Relaxed surfaces of ZnSiAl2N4 (P-42m)

Miller indices refer to the conventional cell with roughly a = 4.4 Å, c = 4.3 Å. A slab's termination, or an adsorbate's site, needn't be the most stable one. Unless it was free, the lattice is the bulk crystal's, which may come from another functional.

A (110) slab (8 Al, 16 N, 4 Si and 4 Zn atoms), relaxed in r2SCAN with the first 16 atoms held:
32
Lattice="4.2833 0 0 0 6.2001 0 0 0 24.9273" pbc="T T F"
Si 0 0 10.07
N 3.218 1.413 10.07
Zn 0 3.1 10.07
N 3.218 4.787 10.07
N 1.065 0 11.483
Al 2.142 1.55 11.62
Al 2.142 4.65 11.62
N 1.065 3.1 11.757
Zn 0 0 13.17
N 3.218 1.687 13.17
Si 0 3.1 13.17
N 3.218 4.513 13.17
N 1.065 3.1 14.583
Al 2.142 1.55 14.72
Al 2.142 4.65 14.72
N 1.065 0 14.857
Zn 4.134 0 7.042
N 3.273 1.678 7.002
N 3.273 4.522 7.002
Si 4.069 3.1 7.276
N 1.12 3.1 8.367
Al 2.142 1.519 8.477
Al 2.142 4.681 8.477
N 1.066 0 8.65
Si 4.275 0 16.283
N 3.236 1.413 16.278
N 3.236 4.787 16.278
Zn 0.038 3.1 16.398
Al 1.968 1.529 17.64
Al 1.968 4.671 17.64
N 0.989 0 17.71
N 1.283 3.1 18

A (110) slab (16 Al, 32 N, 8 Si and 8 Zn atoms), relaxed in r2SCAN:
64
Lattice="6.2001 0 0 0 8.5667 0 0 0 26.3402" pbc="T T F"
N 0 3.532 7.041
N 0 7.815 7.041
Al 0 1.808 7.34
Al 0 6.091 7.34
Zn 3.1 0.25 8.507
N 1.331 1.055 8.548
N 4.868 1.054 8.548
Zn 3.1 4.533 8.507
N 1.332 5.338 8.548
N 4.869 5.338 8.548
Si 0 4.145 8.613
Si 0 8.429 8.613
N 0 3.15 10.03
N 0 7.434 10.03
Al 1.563 2.135 10.069
Al 4.637 2.135 10.069
N 3.1 3.25 10.14
Al 1.563 6.419 10.069
Al 4.637 6.419 10.069
N 3.1 7.533 10.14
N 1.696 1.058 11.621
N 4.504 1.058 11.621
Si 3.1 4.274 11.603
N 1.696 5.342 11.621
N 4.504 5.342 11.621
Si 3.1 8.558 11.603
Zn 0 0.012 11.656
Zn 0 4.295 11.656
N 3.1 3.208 13.01
N 3.1 7.491 13.01
Al 1.55 2.134 13.17
Al 4.65 2.134 13.17
Al 1.55 6.417 13.17
Al 4.65 6.417 13.17
N 0 3.208 13.33
N 0 7.491 13.33
Zn 3.1 0.012 14.684
N 1.404 1.058 14.72
N 4.796 1.058 14.72
Si 0 4.274 14.737
Zn 3.1 4.295 14.684
N 1.404 5.342 14.72
N 4.796 5.342 14.72
Si 0 8.558 14.737
N 0 3.25 16.2
N 0 7.533 16.2
Al 1.537 2.135 16.271
Al 4.663 2.135 16.271
N 3.1 3.15 16.31
Al 1.537 6.419 16.271
Al 4.663 6.419 16.271
N 3.1 7.434 16.31
Si 3.1 4.145 17.727
Si 3.1 8.429 17.727
Zn 0 0.25 17.833
N 1.768 1.054 17.793
N 4.432 1.055 17.792
Zn 0 4.533 17.833
N 1.769 5.338 17.792
N 4.432 5.338 17.793
Al 3.1 1.808 19
Al 3.1 6.091 19
N 3.1 3.532 19.3
N 3.1 7.815 19.3

A (101) slab (8 Al, 16 N, 4 Si and 4 Zn atoms), relaxed in r2SCAN with the first 16 atoms held:
32
Lattice="4.3841 0 0 0 6.1293 0 0 0 24.7988" pbc="T T F"
N 1.193 2.96 10.034
Al 2.192 1.354 10.097
Si 2.192 4.419 10.097
N 1.193 5.878 10.161
Zn 0 2.851 11.629
N 3.191 4.448 11.557
Al 0 5.915 11.629
N 3.191 1.253 11.701
N 1.193 5.953 13.098
Si 2.192 1.283 13.161
N 1.193 2.742 13.225
Al 2.192 4.347 13.161
N 3.191 1.312 14.621
Al 0 2.78 14.693
Zn 0 5.844 14.693
N 3.191 4.247 14.765
N 1.347 6.061 6.837
N 1.163 2.865 7.032
Al 2.059 4.452 7.163
Si 1.951 1.399 7.298
N 3.218 1.447 8.467
Zn 0.029 5.974 8.491
Al 4.378 2.928 8.557
N 3.208 4.387 8.615
N 1.202 2.825 16.169
Al 2.213 1.228 16.312
Si 2.204 4.269 16.275
N 1.225 5.736 16.301
Al 4.227 5.762 17.544
N 3.201 4.317 17.647
N 3.355 1.137 17.727
Zn 4.248 2.75 17.678

A (111) slab (10 Al, 20 N, 5 Si and 5 Zn atoms), relaxed in r2SCAN with the first 16 atoms held:
40
Lattice="6.1293 0 0 2.9934 5.3486 0 0 0 26.3785" pbc="T T F"
N 4.674 2.741 11.875
N 3.169 0.22 11.993
N 1.74 2.658 11.993
N 0.252 0.148 12.097
Si 1.71 1.003 12.617
Al 4.775 1.003 12.617
Al 3.207 3.677 12.617
Zn 6.272 3.677 12.617
N 1.681 0.986 14.386
N 4.876 0.903 14.504
N 3.169 3.814 14.504
N 6.381 3.741 14.608
Zn 3.278 1.922 15.128
Al 6.343 1.922 15.128
Al 4.775 4.596 15.128
Si 7.84 4.596 15.128
N 4.816 0.823 7.05
N 3.071 3.801 7.05
N 6.301 3.694 7.051
Zn 3.359 1.969 7.447
Al 6.041 1.989 7.619
Al 4.686 4.3 7.619
Si 7.745 4.541 7.574
N 7.667 4.495 9.402
N 6.175 1.983 9.497
N 4.746 4.42 9.497
N 3.234 1.896 9.555
Zn 0.131 0.077 10.087
Al 3.227 0.084 10.096
Al 1.649 2.775 10.096
Si 4.697 2.754 10.111
N 7.828 4.589 16.858
N 6.34 1.998 16.976
N 4.84 4.557 16.976
Zn 0.276 0.162 17.421
N 3.458 2.027 17.767
Si 5.097 2.988 17.812
Al 7.762 2.952 17.844
Al 6.367 5.332 17.844
N 6.316 3.703 18.883

A (212) slab (16 Al, 32 N, 8 Si and 8 Zn atoms), relaxed in r2SCAN with the first 24 atoms held:
64
Lattice="6.1293 0 0 2.9934 9.2881 0 0 0 25.1757" pbc="T T F"
N 4.674 5.154 10.513
N 1.74 5.106 10.649
Al 3.207 6.256 10.975
Zn 6.272 6.256 10.975
N 3.169 2.759 11.308
N 6.381 2.717 11.428
Si 1.71 3.682 11.698
Al 4.775 3.682 11.698
N 1.681 0.004 11.959
N 7.869 9.245 12.096
Zn 3.278 1.107 12.421
Al 6.343 1.107 12.421
N 3.169 6.898 12.755
N 6.381 6.856 12.874
Al 4.775 7.82 13.144
Si 7.84 7.82 13.144
N 1.681 4.143 13.406
N 4.876 4.096 13.542
Zn 3.278 5.246 13.867
Al 6.343 5.246 13.867
N 6.305 1.749 14.201
N 3.388 1.707 14.321
Al 1.782 2.671 14.59
Si 4.846 2.671 14.59
N 3.057 9.118 6.903
N 6.258 8.898 7.064
Zn 3.183 7.128 7.331
Al 1.668 0.331 7.509
Si 4.73 0.252 7.55
N 4.748 6.16 7.825
N 7.716 6.294 7.847
Al 6.2 7.251 8.073
N 3.267 3.722 8.508
N 6.179 3.864 8.554
Al 1.693 4.699 8.735
Si 4.682 4.691 8.757
N 4.69 1.02 9.091
N 1.75 0.982 9.234
Zn 6.29 2.169 9.431
Al 3.216 2.161 9.471
N 6.159 7.934 9.894
N 3.258 7.88 10.012
Si 4.699 8.817 10.255
Al 7.784 8.795 10.254
N 7.813 8.287 14.861
N 4.852 8.239 15.009
Zn 0.284 0.1 15.316
Al 3.341 0.079 15.3
N 6.315 5.903 15.688
N 3.39 5.83 15.848
Si 4.853 6.822 16.108
Al 7.921 6.857 16.123
N 4.849 3.14 16.331
N 1.863 3.143 16.432
Al 3.352 4.185 16.625
Zn 6.434 4.253 16.63
N 3.33 0.737 17.105
Al 4.92 1.598 17.356
N 0.468 0.885 17.601
Si 2.048 1.846 17.719
N 4.826 7.298 17.736
N 8.039 7.442 17.845
Al 3.406 8.33 18.002
Zn 6.403 8.25 18.084

A (101) slab (16 Al, 32 N, 8 Si and 8 Zn atoms), relaxed in r2SCAN:
64
Lattice="6.1293 0 0 0 8.7683 0 0 0 26.3222" pbc="T T F"
N 6.076 7.355 6.799
N 2.872 7.569 7.025
Si 1.414 6.82 7.283
Al 4.47 6.797 7.267
Zn 5.968 0.207 8.223
N 1.455 5.493 8.433
Al 2.919 0.14 8.463
N 1.434 1.082 8.607
N 4.383 1.188 8.636
N 4.408 5.541 8.63
Zn 5.993 4.409 8.71
Al 2.94 4.494 8.834
Si 4.43 2.122 10.034
N 2.953 3.156 10.028
N 2.974 7.522 9.992
Al 1.341 2.103 10.055
N 5.869 7.544 10.121
N 5.88 3.169 10.157
Al 1.346 6.629 10.15
Si 4.435 6.594 10.155
N 4.447 1.184 11.556
N 4.445 5.533 11.565
Zn 2.851 8.761 11.578
Al 5.915 8.766 11.578
N 1.253 1.181 11.729
Zn 2.844 4.343 11.674
Al 5.919 4.347 11.655
N 1.255 5.548 11.685
N 5.953 3.171 13.123
N 5.953 7.554 13.066
Si 1.282 2.17 13.169
Al 4.348 2.168 13.153
Si 1.284 6.555 13.153
Al 4.347 6.552 13.169
N 2.742 7.555 13.199
N 2.742 3.17 13.257
N 1.311 1.164 14.637
N 1.313 5.565 14.593
Zn 5.851 8.727 14.648
Al 2.78 4.382 14.744
Zn 5.844 4.377 14.744
Al 2.776 8.731 14.667
N 4.25 1.149 14.757
N 4.248 5.569 14.766
Al 1.22 2.245 16.172
Si 4.26 2.21 16.167
N 2.826 3.16 16.201
N 2.815 7.554 16.165
N 5.721 3.138 16.331
Al 1.225 6.487 16.267
Si 4.265 6.506 16.288
N 5.742 7.541 16.295
Al 5.755 0.11 17.488
Zn 2.702 0.025 17.612
N 4.287 1.157 17.692
N 1.132 5.466 17.715
N 4.312 5.572 17.686
N 1.11 1.109 17.889
Al 5.776 4.524 17.859
Zn 2.727 4.591 18.099
Si 1.152 2.436 19.039
Al 4.225 2.412 19.055
N 5.823 3.185 19.297
N 2.619 2.97 19.523
